Relaxed structures from a DFT study of interstitial H near the interface of SiO2 on the polar faces of Al0.25Ga0.75N

They can include metastable forms and reference structures, such as a clean host or a free molecule. Learned potentials proposed many of the starting structures, and made any amorphous part.

A periodic cell (Al20Ga59H7N75O73Si33, net moment 1 μB), relaxed in r2SCAN:
267
Lattice="11.4786 0 0 -0.4415 11.4701 0 0.8757 -0.6175 24.9292" pbc="T T T"
N 2.251 8.838 0.4
N 8.458 7.174 0.469
N 4.586 11.062 0.544
N 5.384 7.922 0.649
N 9.362 4.153 0.651
N 6.211 4.883 0.707
N 3.251 5.711 0.669
N 0.119 6.443 0.659
N 1.831 0.409 0.834
N 7.185 1.894 0.84
N 0.994 3.392 0.809
N 10.711 9.558 0.808
N 7.742 10.312 0.807
N 10.333 1.132 0.899
N 4.093 2.702 0.93
Ga 4.04 9.302 1.144
Ga 7.995 5.402 1.221
Ga 1.88 7.028 1.215
Ga 10.257 7.708 1.196
Al 1.005 10.065 1.243
Ga 6.752 0.076 1.314
Ga 3.7 0.85 1.26
Ga 11.115 4.697 1.295
Al 4.976 6.152 1.312
Ga 7.18 8.507 1.265
Al 0.553 1.656 1.422
Ga 8.971 2.39 1.369
Ga 2.742 3.976 1.391
Al 9.444 10.853 1.393
Ga 5.873 3.164 1.469
N 4.034 9.241 3.139
N 3.683 0.86 3.242
N 11.129 4.692 3.244
N 7.994 5.453 3.213
N 4.955 6.196 3.211
N 1.932 7.015 3.208
N 10.231 7.723 3.179
N 7.092 8.476 3.23
N 1.048 9.991 3.158
N 6.732 0.083 3.273
N 0.586 1.652 3.284
N 8.929 2.411 3.313
N 2.764 4.001 3.326
N 9.395 10.796 3.272
N 5.872 3.208 3.382
Al 5.317 7.972 3.703
Ga 1.907 0.335 3.84
Ga 0.129 6.48 3.828
Ga 8.47 7.225 3.846
Al 2.32 8.767 3.832
Ga 10.737 9.507 3.823
Ga 10.283 1.134 3.881
Ga 7.169 1.874 3.937
Ga 4.08 2.657 3.911
Ga 0.991 3.441 3.914
Ga 9.355 4.212 3.892
Al 6.28 4.977 3.884
Al 3.216 5.748 3.87
Ga 7.617 10.267 3.866
Ga 4.521 11.023 3.873
N 5.188 8.037 5.634
H 5.986 8.675 5.674
N 1.898 0.353 5.784
N 10.286 1.142 5.813
N 0.97 3.462 5.844
N 9.411 4.222 5.839
N 6.3 4.992 5.783
N 3.218 5.781 5.776
N 0.18 6.441 5.801
N 8.54 7.226 5.809
N 2.318 8.754 5.757
N 10.724 9.521 5.771
N 7.587 10.299 5.842
N 4.55 11.008 5.845
N 7.154 1.837 5.872
N 4.081 2.664 5.85
Ga 0.586 1.645 6.441
Ga 8.942 2.409 6.435
Ga 2.754 3.978 6.437
Al 11.155 4.701 6.432
Al 1.903 6.996 6.402
Ga 10.349 7.728 6.425
Al 3.99 9.302 6.443
Ga 1.001 10.049 6.431
Ga 9.429 10.836 6.411
Al 6.713 0.092 6.465
Ga 3.654 0.862 6.457
Ga 5.861 3.191 6.47
Ga 8.054 5.45 6.509
Ga 4.986 6.229 6.5
Ga 7.58 8.581 6.679
N 6.719 0.121 8.347
N 8.939 2.402 8.348
N 11.152 4.687 8.31
N 1.904 6.99 8.295
N 4.133 9.24 8.332
N 9.387 10.794 8.33
N 3.628 0.898 8.405
N 0.608 1.598 8.373
N 5.829 3.242 8.419
N 2.789 3.945 8.37
N 10.241 7.766 8.357
N 1.017 10.098 8.376
N 8.003 5.449 8.45
N 5.037 6.264 8.47
N 7.138 8.497 8.488
Al 4.082 2.69 8.938
Ga 0.106 6.481 8.937
Al 1.896 0.367 9.021
Ga 10.276 1.124 8.958
Ga 7.172 1.923 9.015
Ga 1.006 3.411 9.012
Ga 9.393 4.173 9.014
Ga 3.232 5.717 9.04
Ga 2.326 8.788 8.976
Ga 10.721 9.547 9.04
Ga 7.625 10.346 9.027
Ga 4.522 11.051 9.01
Al 6.292 4.958 9.138
Ga 8.519 7.21 9.143
Al 5.386 8.025 9.136
N 4.061 2.722 10.781
N 0.133 6.519 10.847
N 1.906 0.405 10.927
N 10.264 1.141 10.855
N 0.971 3.35 10.943
N 9.409 4.121 10.921
N 2.327 8.738 10.897
N 7.632 10.324 10.912
N 7.228 1.927 10.952
N 3.171 5.749 11.022
N 10.687 9.566 10.961
N 4.499 11.036 10.977
N 6.291 4.936 11.091
N 8.502 7.229 11.05
N 5.346 8.084 11.091
Al 1.846 7.007 11.242
Ga 3.695 0.961 11.378
Ga 6.731 0.142 11.537
Al 0.526 1.582 11.512
Al 8.988 2.384 11.547
Ga 11.179 4.705 11.503
Ga 9.387 10.848 11.519
Ga 5.794 3.086 11.6
Ga 2.722 3.903 11.654
Ga 8.138 5.408 11.695
Ga 10.295 7.779 11.723
Ga 7.199 8.554 11.668
Al 3.952 9.331 11.689
Ga 4.958 6.24 11.79
Ga 0.999 10.06 11.755
O 5.194 2.055 13.07
O 11.708 1.144 13.162
O 9.237 2.163 13.248
H 2.784 3.766 13.17
O 11.409 5.167 13.238
H 10.493 7.861 13.235
O 6.915 -0.136 13.29
O 3.195 9.57 13.264
O 8.718 5.259 13.399
O 7.606 8.911 13.421
O 5.016 6.131 13.615
O 9.125 11.08 13.626
Si 10.29 1.151 13.926
Si 7.567 10.408 14
Si 10.121 5.245 14.195
Si 5.312 2.246 14.684
Si 3.231 9.19 14.846
O 6.45 3.417 14.889
Si 4.241 6.289 15.026
O 3.301 7.595 14.969
O 3.816 2.592 15.21
O 10.248 4.002 15.221
O 3.147 5.101 15.223
O 10.146 6.553 15.189
O 4.61 9.854 15.309
O 10.621 1.459 15.478
O 5.743 0.963 15.552
O 7.145 10.519 15.559
O 1.241 3.169 15.684
Si 2.784 3.656 15.842
O 1.967 9.59 15.816
Si 11.145 2.93 16
O 7.873 5.524 15.994
Si 5.608 10.911 15.975
Si 7.235 4.011 16.179
O 5.225 6.436 16.346
Si 9.042 6.65 16.349
O 8.71 8.243 16.6
O 10.959 9.704 16.705
O 8.264 2.93 16.808
Si 1.037 9.432 17.146
O 6.085 4.182 17.317
O 3.053 3.758 17.416
Si 9.523 9.392 17.429
O 5.321 10.709 17.534
O 10.755 3.045 17.581
Si 5.724 5.705 17.73
O 9.601 6.174 17.797
O 8.606 10.697 17.785
O 1.124 7.974 17.915
Si 9.219 2.931 18.131
O 1.528 10.568 18.224
O 7.041 6.254 18.56
Si 3.211 4.631 18.744
O 4.481 5.644 18.751
O 1.921 5.585 18.931
O 9.971 8.894 18.915
O 9.092 1.57 18.974
Si 8.559 5.758 18.969
Si 5.563 -0.369 19.072
Si 8.587 0.051 19.132
O 8.73 4.146 19.107
O 4.586 0.929 19.192
Si 1.464 7.099 19.259
O 7.036 0.085 19.516
Si 1.783 -0.333 19.737
O 3.457 3.484 19.844
O 4.585 9.756 19.84
O 2.152 1.231 19.919
O 2.68 7.874 19.997
Si 3.63 1.902 20.091
Si 10.091 9.822 20.247
O 11.307 10.87 20.199
O 9.017 6.487 20.335
O 11.69 6.857 20.293
O 8.801 10.76 20.41
Si 3.358 9.154 20.715
O 2.274 10.35 20.8
Si 10.31 7.11 21.087
O 10.225 8.699 21.382
O 4.31 1.934 21.554
O 5.743 -0.249 22.079
O 3.657 8.687 22.256
Si 5.222 1.165 22.607
O 10.173 6.447 22.607
O 6.161 8.63 23.124
O 5.328 4.165 23.204
O 1.532 7.311 23.19
O 8.763 4.107 23.338
O 11.482 4.224 23.261
O 2.726 4.712 23.286
O 6.434 1.922 23.384
O 10.144 1.9 23.357
O 7.401 6.249 23.362
O 8.178 -0.566 23.537
O 1.517 0.891 23.465
O 4.679 6.593 23.49
O 8.736 8.322 23.52
Si 2.658 8.392 23.512
Ga 5.994 10.364 23.492
Ga 1.153 5.57 23.624
Si 8.96 6.737 23.649
O 1.945 9.867 23.632
O 10.314 10.349 23.606
O 4.102 0.644 23.743
Ga 7.004 3.709 23.69
Ga 11.251 0.595 23.842
Si 10.182 3.448 23.76
Si 4.178 5.068 23.793
Si 6.143 7.224 23.793
Si 2.676 -0.056 24.001
Si 8.838 9.85 23.96
H 8.017 1.251 24.743
H 1.898 2.763 24.713
H 11.531 9.034 24.715
H 5.068 2.14 24.847

A periodic cell (Al20Ga59H7N75O73Si33, net moment 1 μB), relaxed in r2SCAN:
267
Lattice="11.4786 0 0 -0.4415 11.4701 0 0.8757 -0.6175 24.9292" pbc="T T T"
N 2.264 8.857 0.401
N 8.474 7.193 0.469
N 4.597 11.085 0.533
N 5.403 7.951 0.647
N 9.37 4.176 0.654
N 6.215 4.913 0.718
N 3.269 5.738 0.686
N 0.13 6.463 0.662
N 1.842 0.428 0.832
N 7.191 1.925 0.833
N 1.005 3.415 0.815
N 10.724 9.577 0.8
N 7.759 10.351 0.785
N 10.345 1.157 0.889
N 4.1 2.723 0.927
Ga 4.055 9.327 1.135
Ga 8 5.424 1.226
Ga 1.889 7.047 1.222
Ga 10.268 7.727 1.197
Ga 7.211 8.543 1.237
Al 1.017 10.082 1.241
Ga 6.763 0.102 1.298
Ga 3.71 0.87 1.254
Ga 11.122 4.717 1.299
Al 4.991 6.192 1.333
Al 0.563 1.676 1.418
Ga 8.981 2.409 1.364
Ga 2.752 3.999 1.396
Al 9.459 10.877 1.381
Ga 5.877 3.189 1.47
N 4.049 9.271 3.136
N 3.685 0.878 3.239
N 11.127 4.706 3.248
N 7.986 5.466 3.22
N 1.939 7.024 3.218
N 10.24 7.733 3.174
N 7.148 8.52 3.178
N 1.061 9.998 3.157
N 6.734 0.109 3.253
N 0.592 1.666 3.282
N 8.932 2.426 3.309
N 2.772 4.022 3.334
N 4.974 6.265 3.25
N 9.414 10.818 3.255
N 5.865 3.23 3.387
Al 5.394 8.079 3.683
Ga 1.91 0.343 3.835
Ga 0.127 6.495 3.839
Ga 8.477 7.242 3.846
Al 2.34 8.774 3.83
Ga 10.741 9.518 3.817
Ga 10.287 1.146 3.88
Ga 7.171 1.891 3.924
Ga 4.076 2.668 3.914
Ga 0.988 3.455 3.909
Ga 9.35 4.227 3.894
Al 6.27 4.998 3.889
Al 3.229 5.77 3.874
Ga 7.634 10.305 3.858
Ga 4.529 11.05 3.868
H 5.605 7.171 5.605
N 5.452 8.179 5.624
N 1.891 0.34 5.78
N 10.268 1.133 5.809
N 0.926 3.448 5.841
N 9.38 4.232 5.841
N 6.252 4.978 5.807
N 3.168 5.733 5.796
N 0.144 6.453 5.81
N 8.466 7.25 5.801
N 2.366 8.726 5.753
N 10.723 9.515 5.759
N 7.595 10.347 5.812
N 4.552 10.998 5.838
N 7.147 1.839 5.861
N 4.061 2.646 5.861
Al 6.718 0.089 6.446
Ga 0.557 1.62 6.432
Ga 8.936 2.409 6.431
Al 11.123 4.708 6.435
Al 1.87 6.989 6.412
Ga 10.26 7.743 6.418
Al 4.066 9.259 6.423
Ga 1.006 10.023 6.41
Ga 9.397 10.807 6.4
Ga 3.647 0.828 6.458
Ga 5.855 3.132 6.483
Ga 2.685 3.907 6.455
Ga 8.029 5.475 6.515
Ga 7.215 8.575 6.475
Ga 4.816 5.845 6.719
N 6.695 0.102 8.333
N 8.916 2.393 8.343
N 11.128 4.672 8.314
N 1.881 6.956 8.299
N 10.212 7.751 8.348
N 4.121 9.2 8.316
N 0.997 10.071 8.349
N 9.366 10.777 8.32
N 3.612 0.871 8.413
N 0.579 1.581 8.362
N 5.805 3.221 8.433
N 2.763 3.917 8.391
N 7.079 8.473 8.408
N 7.968 5.432 8.455
N 4.982 6.191 8.561
Ga 10.242 1.1 8.945
Ga 0.07 6.474 8.936
Ga 2.306 8.762 8.949
Al 1.861 0.338 8.987
Ga 7.159 1.89 9.015
Al 4.061 2.662 8.96
Ga 0.966 3.385 9.021
Ga 9.367 4.164 9.019
Ga 10.695 9.53 9.018
Ga 7.598 10.287 8.976
Ga 4.509 11.008 9.002
Ga 3.151 5.683 9.127
Ga 8.463 7.23 9.086
Al 5.373 7.999 9.128
Al 6.292 4.915 9.2
N 10.228 1.121 10.842
N 4.042 2.685 10.811
N 11.58 6.505 10.844
N 1.855 0.378 10.884
N 7.207 1.899 10.943
N 9.385 4.103 10.93
N 2.289 8.715 10.854
N 10.659 9.553 10.945
N 7.597 10.296 10.878
N 0.943 3.324 10.953
N 8.467 7.219 11.013
N 4.46 10.979 10.992
N 6.276 4.915 11.136
N 3.123 5.724 11.091
N 5.323 8.039 11.069
Ga 3.639 0.904 11.303
Al 1.801 7.004 11.293
Ga 6.705 0.112 11.521
Al 0.487 1.55 11.496
Ga 11.158 4.693 11.507
Ga 9.346 10.827 11.495
Al 8.964 2.361 11.55
Ga 5.79 3.061 11.626
Ga 7.168 8.533 11.646
Ga 2.688 3.861 11.697
Ga 8.136 5.409 11.709
Ga 10.251 7.764 11.7
Al 3.919 9.24 11.679
Ga 0.965 10.036 11.71
Ga 4.935 6.225 11.829
O 11.686 1.064 13.133
O 5.289 2.118 13.133
O 9.241 2.143 13.248
H 2.751 3.695 13.209
O 11.455 5.181 13.229
H 10.444 7.856 13.214
O 6.901 -0.125 13.276
O 3.171 9.143 13.262
O 8.773 5.307 13.4
O 7.556 8.897 13.401
O 4.991 6.228 13.655
O 9.084 11.055 13.655
Si 10.28 1.114 13.925
Si 7.515 10.387 13.998
Si 10.174 5.26 14.201
Si 5.395 2.348 14.729
O 6.499 3.544 14.929
Si 3.232 9.189 14.884
Si 4.339 6.316 15.131
O 4.352 10.312 15.118
O 3.886 2.677 15.222
O 10.3 3.993 15.197
O 3.152 5.195 15.248
O 10.221 6.548 15.219
O 3.625 7.731 15.396
O 10.672 1.452 15.458
O 7.015 10.448 15.54
O 5.91 1.132 15.655
O 1.297 3.191 15.656
Si 2.824 3.72 15.837
O 1.889 9.526 15.766
Si 5.53 11.019 15.941
Si 11.204 2.922 15.973
O 7.976 5.496 16.058
Si 7.324 3.998 16.241
O 5.385 6.258 16.395
Si 9.117 6.639 16.381
O 8.717 8.219 16.588
O 10.942 9.695 16.703
O 8.37 2.891 16.789
Si 1.017 9.417 17.134
O 3.1 3.792 17.41
Si 9.51 9.377 17.417
O 6.237 4.088 17.454
O 5.192 10.665 17.471
O 10.844 3.019 17.563
O 8.595 10.688 17.736
Si 5.821 5.608 17.826
O 9.686 6.203 17.838
O 1.114 7.979 17.934
Si 9.313 2.899 18.12
O 1.525 10.569 18.191
O 7.121 6.209 18.637
Si 3.237 4.633 18.759
O 4.549 5.591 18.811
O 1.957 5.601 18.922
O 9.937 8.876 18.907
Si 5.532 -0.362 19.012
O 9.161 1.541 18.964
Si 8.653 5.732 18.999
Si 8.585 0.044 19.084
O 8.847 4.121 19.097
O 4.565 0.939 19.163
Si 1.498 7.109 19.265
O 7.019 0.112 19.387
Si 1.762 -0.348 19.71
O 4.589 9.787 19.84
O 2.138 1.21 19.922
O 3.411 3.47 19.851
O 2.738 7.865 19.978
Si 3.612 1.891 20.084
O 11.275 10.87 20.15
Si 10.064 9.815 20.227
O 11.75 6.876 20.331
O 9.094 6.44 20.379
O 8.755 10.733 20.374
Si 3.368 9.162 20.704
O 2.238 10.316 20.773
Si 10.364 7.118 21.114
O 10.232 8.709 21.374
O 4.311 1.931 21.539
O 5.767 -0.226 22.065
O 3.669 8.71 22.25
Si 5.235 1.182 22.597
O 10.226 6.479 22.644
O 6.175 8.648 23.119
O 5.336 4.187 23.211
O 1.551 7.329 23.191
O 8.774 4.131 23.345
O 11.499 4.236 23.265
O 2.738 4.733 23.308
O 6.441 1.948 23.375
O 10.15 1.922 23.359
O 7.422 6.272 23.361
O 8.192 -0.541 23.514
O 1.535 0.914 23.462
O 4.694 6.615 23.495
O 8.752 8.344 23.519
Si 2.674 8.412 23.508
Ga 6.01 10.384 23.478
Ga 1.161 5.591 23.629
O 1.96 9.886 23.63
O 10.332 10.376 23.582
O 4.12 0.657 23.738
Ga 7.013 3.735 23.693
Si 8.982 6.759 23.654
Ga 11.267 0.62 23.833
Si 10.192 3.469 23.763
Si 4.192 5.093 23.807
Si 6.161 7.245 23.791
Si 8.856 9.879 23.941
Si 2.691 -0.036 23.998
H 8.022 1.287 24.736
H 1.911 2.79 24.718
H 11.548 9.047 24.707
H 5.074 2.163 24.844

A periodic cell (Al20Ga59H7N75O73Si33, charge +1), relaxed in HSE06:
267
Lattice="11.4786 0 0 -0.4415 11.4701 0 0.8757 -0.6175 24.9292" pbc="T T T"
N 2.318 8.813 0.448
N 8.505 7.113 0.473
N 4.572 11.036 0.551
N 9.413 4.141 0.683
N 6.24 4.883 0.75
N 3.294 5.702 0.717
N 0.169 6.42 0.705
N 5.395 7.898 0.652
N 7.233 1.933 0.843
N 1.054 3.389 0.847
N 10.811 9.493 0.801
N 1.872 0.404 0.855
N 10.406 1.193 0.91
N 4.137 2.676 0.954
N 7.759 10.273 0.966
Ga 6.708 0.144 1.228
Ga 10.303 7.671 1.239
Ga 7.188 8.367 1.227
Ga 4.091 9.273 1.219
Al 9.606 10.871 1.227
Ga 3.722 0.837 1.315
Ga 11.166 4.68 1.343
Ga 8.034 5.366 1.266
Ga 1.923 7.014 1.271
Al 1.083 10.042 1.275
Ga 9.02 2.393 1.418
Ga 2.798 3.964 1.432
Al 5.008 6.148 1.376
Al 0.619 1.665 1.467
Ga 5.902 3.171 1.511
Ga 7.726 10.27 3.12
N 6.771 0.093 3.23
N 8.041 5.436 3.249
N 10.275 7.708 3.21
N 7.164 8.437 3.193
N 4.123 9.216 3.217
N 1.121 9.973 3.192
N 9.535 10.805 3.17
N 3.741 0.84 3.284
N 0.645 1.64 3.324
N 11.174 4.679 3.286
N 5.014 6.212 3.277
N 1.978 7.004 3.255
N 8.979 2.39 3.352
N 5.918 3.191 3.418
N 2.818 3.99 3.363
Ga 10.798 9.49 3.838
Ga 1.961 0.316 3.88
Ga 10.339 1.111 3.906
Ga 9.4 4.198 3.935
Al 6.324 4.965 3.929
Al 3.267 5.742 3.915
Ga 0.171 6.47 3.88
Ga 8.524 7.209 3.902
Al 5.431 7.98 3.87
Al 2.394 8.748 3.885
Ga 4.59 11.006 3.918
Ga 7.22 1.857 3.972
Ga 4.127 2.644 3.954
Ga 1.04 3.433 3.954
H 7.449 10.292 5.096
N 1.937 0.333 5.821
N 10.316 1.098 5.843
N 6.326 4.971 5.82
N 3.233 5.753 5.813
N 0.184 6.451 5.849
N 5.424 8.025 5.78
N 2.41 8.737 5.808
N 10.769 9.512 5.789
N 7.187 1.828 5.905
N 4.114 2.644 5.888
N 0.995 3.44 5.879
N 9.442 4.205 5.875
N 8.518 7.246 5.851
N 4.606 11.009 5.883
N 7.601 10.31 6.093
Al 1.929 6.98 6.426
Ga 3.691 0.838 6.486
Ga 0.616 1.618 6.472
Ga 8.983 2.386 6.462
Ga 5.893 3.189 6.497
Ga 2.78 3.955 6.463
Al 11.184 4.693 6.46
Ga 8.081 5.453 6.526
Ga 5.006 6.24 6.51
Ga 10.304 7.744 6.465
Al 4.146 9.253 6.461
Ga 1.058 10.026 6.456
Ga 9.471 10.786 6.48
Al 6.716 0.13 6.571
Ga 7.159 8.447 6.566
N 11.182 4.667 8.339
N 1.929 6.962 8.324
N 6.745 0.119 8.436
N 3.667 0.883 8.436
N 0.644 1.575 8.412
N 8.975 2.379 8.377
N 5.864 3.23 8.446
N 2.808 3.918 8.393
N 10.275 7.773 8.408
N 4.18 9.233 8.372
N 1.063 10.091 8.417
N 9.44 10.765 8.401
N 8.035 5.443 8.473
N 5.057 6.248 8.498
N 7.131 8.472 8.503
Al 4.114 2.676 8.949
Ga 0.118 6.463 8.943
Ga 2.379 8.76 8.923
Ga 10.308 1.102 8.991
Ga 1.029 3.388 9.04
Ga 9.416 4.162 9.024
Ga 3.272 5.684 9.037
Ga 7.657 10.284 9.031
Al 1.95 0.368 9.054
Ga 7.207 1.924 9.053
Al 6.317 4.954 9.146
Ga 8.52 7.232 9.13
Ga 10.78 9.535 9.098
Ga 4.544 11.04 9.06
Al 5.413 8.005 9.178
N 4.084 2.727 10.782
N 10.296 1.118 10.886
N 9.43 4.106 10.93
N 0.153 6.489 10.863
N 2.357 8.69 10.856
N 7.695 10.295 10.938
N 1.989 0.389 11.002
N 7.252 1.923 10.992
N 0.987 3.309 10.982
N 3.199 5.725 11.015
N 4.523 11.025 11.036
N 6.309 4.936 11.104
N 8.537 7.242 11.062
N 10.828 9.582 11.088
Al 1.872 6.955 11.184
N 5.338 8.082 11.156
Ga 6.791 0.117 11.534
Ga 3.796 1.006 11.517
Ga 11.193 4.674 11.526
Al 0.545 1.54 11.564
Al 9.022 2.373 11.566
Ga 5.813 3.087 11.592
Ga 1.177 10.053 11.588
Ga 9.434 10.835 11.568
Ga 2.743 3.893 11.651
Ga 8.157 5.405 11.673
Ga 7.217 8.543 11.699
Al 3.935 9.335 11.672
Ga 4.966 6.219 11.81
Ga 10.335 7.738 11.753
O 5.059 1.997 13.041
O 2.666 9.735 13.114
O 11.712 0.939 13.175
H 2.795 3.784 13.174
O 6.936 -0.062 13.3
O 9.322 2.139 13.251
O 11.369 5.153 13.258
H 10.554 7.855 13.269
O 8.684 5.243 13.385
O 7.525 8.924 13.462
O 4.96 6.063 13.634
O 9.08 11.045 13.727
Si 10.301 1.085 13.96
Si 7.495 10.416 14.046
Si 10.072 5.238 14.196
Si 5.193 2.283 14.654
O 3.253 7.706 14.654
Si 2.992 9.287 14.697
O 6.367 3.423 14.785
O 4.379 10.056 14.919
Si 4.12 6.366 14.975
O 3.721 2.722 15.158
O 10.16 4.006 15.229
O 2.984 5.231 15.241
O 10.074 6.555 15.175
O 10.63 1.461 15.492
O 5.603 1.023 15.561
O 6.914 10.483 15.565
O 1.149 3.234 15.693
Si 2.677 3.754 15.829
O 1.875 9.571 15.83
O 7.735 5.598 15.9
Si 5.368 10.926 15.855
Si 11.064 2.954 16.017
Si 7.107 4.084 16.077
O 5.026 6.582 16.341
Si 8.932 6.671 16.293
O 8.633 8.268 16.54
O 8.128 3.028 16.748
O 10.911 9.657 16.664
O 5.913 4.277 17.158
Si 0.96 9.406 17.173
O 2.957 3.803 17.398
Si 9.466 9.394 17.367
O 4.889 10.581 17.35
O 10.614 3.058 17.581
O 8.606 10.744 17.648
Si 5.571 5.771 17.671
O 9.45 6.179 17.747
O 1.082 7.947 17.916
Si 9.06 2.978 18.081
O 1.412 10.545 18.256
O 6.901 6.284 18.499
O 4.37 5.646 18.735
Si 3.114 4.62 18.756
Si 5.37 -0.447 18.901
O 8.864 1.6 18.879
Si 8.411 5.784 18.923
O 9.874 8.925 18.871
Si 8.464 0.051 18.965
O 1.809 5.549 18.996
O 4.482 0.899 19.114
O 8.573 4.174 19.078
O 6.894 -0.067 19.182
Si 1.377 7.079 19.277
Si 1.681 -0.368 19.779
O 3.378 3.438 19.814
O 4.446 9.74 19.789
O 2.103 1.177 19.988
O 2.605 7.813 20.025
Si 3.582 1.862 20.074
Si 9.943 9.86 20.198
O 11.192 10.871 20.228
O 8.889 6.516 20.28
O 11.565 6.937 20.27
O 8.657 10.812 20.282
Si 3.271 9.111 20.71
O 2.145 10.263 20.821
Si 10.168 7.153 21.038
O 10.004 8.742 21.352
O 4.354 1.905 21.494
O 5.816 -0.234 22.074
O 3.661 8.671 22.238
O 10.097 6.468 22.541
Si 5.253 1.172 22.584
O 6.176 8.604 23.125
O 5.365 4.204 23.229
O 1.586 7.292 23.249
O 11.48 4.278 23.284
O 6.444 1.947 23.376
O 10.18 1.924 23.358
O 8.792 4.142 23.408
O 2.758 4.664 23.352
O 7.388 6.234 23.374
O 1.549 0.83 23.453
O 4.649 6.604 23.523
Si 2.731 8.357 23.546
Ga 5.964 10.328 23.488
O 4.132 0.642 23.718
Ga 7.023 3.722 23.723
Ga 1.209 5.555 23.676
Si 8.955 6.674 23.66
O 8.734 8.284 23.66
O 2.028 9.835 23.689
O 7.718 10.85 23.701
Si 10.214 3.466 23.796
Si 4.202 5.062 23.844
Si 6.132 7.205 23.803
Ga 11.29 0.637 23.871
O 10.309 10.349 23.887
Si 2.725 -0.075 24.019
Si 8.825 9.8 24.095
H 8.078 1.334 24.749
H 11.703 8.895 24.708
H 1.963 2.766 24.753
H 5.111 2.097 24.871
